Relaxed structures: In0.5Ga0.5P/In0.5Al0.1875Ga0.3125As0.8125P0.1875 on GaAs(001)

Each layer is strained to the substrate's lattice, and an alloy is one quasirandom cell.

Bulk In0.5Al0.1875Ga0.3125As0.8125P0.1875, strained in its (001) plane (3 Al, 13 As, 5 Ga, 8 In and 3 P atoms), relaxed in r2SCAN+rVV10:
32
Lattice="7.9917 0 0 0 7.9917 0 0 0 12.0099" pbc="T T T"
Al 0.042 4.029 0.69
In 3.952 4.025 0.688
In 0.066 7.95 0.738
In 3.916 7.949 0.747
As 6.102 3.986 2.141
As 5.991 0.018 2.27
As 1.885 4.096 2.266
P 1.987 7.893 2.382
In 1.938 1.991 3.809
Ga 1.959 6.006 3.772
In 6.03 5.963 3.817
In 6.078 2.036 3.866
As 3.879 5.91 5.255
As 3.988 2.096 5.377
As 0.12 6.002 5.368
P 0.033 1.983 5.485
Ga 0.075 0.007 6.81
Al 0.041 3.979 6.759
Ga 3.943 4.042 6.801
In 3.923 7.96 6.845
As 6.001 4.095 8.13
As 6.107 7.906 8.239
P 1.878 0.002 8.345
As 1.977 3.986 8.254
Al 1.96 1.973 9.673
In 6.032 2.032 9.724
Ga 1.955 6.007 9.656
Ga 6.038 5.972 9.686
As 3.987 6.01 11.021
As 3.872 1.969 11.141
As 0.012 5.9 11.143
As 0.132 2.086 11.262

A superlattice of the two layers (4 Al, 19 As, 18 Ga, 26 In and 29 P atoms), relaxed in r2SCAN:
96
Lattice="7.9917 0 0 0 7.9917 0 0 0 35.0118" pbc="T T T"
In 7.975 0.01 0.72
Ga 0.005 3.999 0.672
Ga 3.982 4.033 0.696
Ga 3.995 7.953 0.697
P 1.99 3.996 1.973
P 5.992 4.095 1.998
P 2.109 0.007 2.08
P 5.87 7.888 2.129
In 2.046 2.039 3.549
In 5.95 2.037 3.499
Ga 5.955 5.949 3.48
In 2.024 5.961 3.54
P 7.863 5.99 4.859
P 7.981 1.991 4.979
P 4.116 5.883 4.969
P 4.014 2.11 5.109
Ga 4.043 4.04 6.443
In 7.952 4.03 6.441
In 7.942 7.948 6.445
In 4.038 7.952 6.44
P 2.111 4.105 7.792
P 5.885 4.001 7.913
P 1.998 7.877 7.91
P 5.987 0.003 8.032
Ga 2.044 5.952 9.25
In 2.042 2.031 9.255
Ga 5.95 2.037 9.272
Ga 5.96 5.962 9.26
P 0.002 5.878 10.49
P 7.884 2.116 10.596
P 4.008 5.99 10.627
P 4.107 1.991 10.735
In 7.958 7.958 11.924
Ga 4.039 4.025 11.98
Ga 7.949 4.035 11.952
Ga 4.046 7.951 12.006
P 1.991 4 13.184
P 6 4.098 13.346
P 2.079 7.99 13.291
P 5.932 7.883 13.435
In 2 2.036 14.752
In 5.999 2.018 14.819
In 2.003 5.958 14.763
Ga 5.99 5.965 14.808
P 7.908 5.908 16.211
P 4.083 5.97 16.189
P 3.968 1.998 16.29
P 0.035 2.077 16.329
Al 7.99 4.026 17.645
In 0.034 7.95 17.724
In 3.996 4.015 17.765
In 3.946 7.951 17.75
As 6.138 3.983 19.189
As 1.855 4.096 19.219
As 5.996 0.019 19.295
P 1.98 7.89 19.336
Ga 1.95 6.003 20.73
In 1.929 1.991 20.762
In 6.039 5.968 20.829
In 6.087 2.032 20.881
As 3.866 5.909 22.22
As 3.972 2.096 22.343
As 0.136 6.003 22.35
P 0.051 1.981 22.466
Al 0.046 3.979 23.727
Ga 0.083 0.007 23.778
Ga 3.938 4.042 23.762
In 3.919 7.96 23.806
As 6.001 4.096 25.083
As 1.978 3.987 25.214
As 6.11 7.907 25.192
P 1.878 0.003 25.304
Al 1.957 1.973 26.618
Ga 1.952 6.011 26.601
Ga 6.042 5.974 26.635
In 6.04 2.033 26.674
As 3.983 6.023 27.947
As 3.871 1.954 28.064
As 0.019 5.898 28.092
As 0.14 2.093 28.211
In 3.935 4.023 29.583
Al 0.059 4.031 29.654
In 3.906 7.948 29.691
In 0.072 7.952 29.685
As 6.069 3.99 31.03
As 5.987 0.026 31.191
As 1.925 4.096 31.216
P 1.986 7.897 31.337
Ga 1.998 6.007 32.722
In 5.985 5.952 32.702
In 1.968 1.995 32.767
In 6.028 2.062 32.756
As 0.085 5.917 34.201
As 3.906 5.986 34.244
P 7.98 2.094 34.323
As 4.011 2.004 34.367
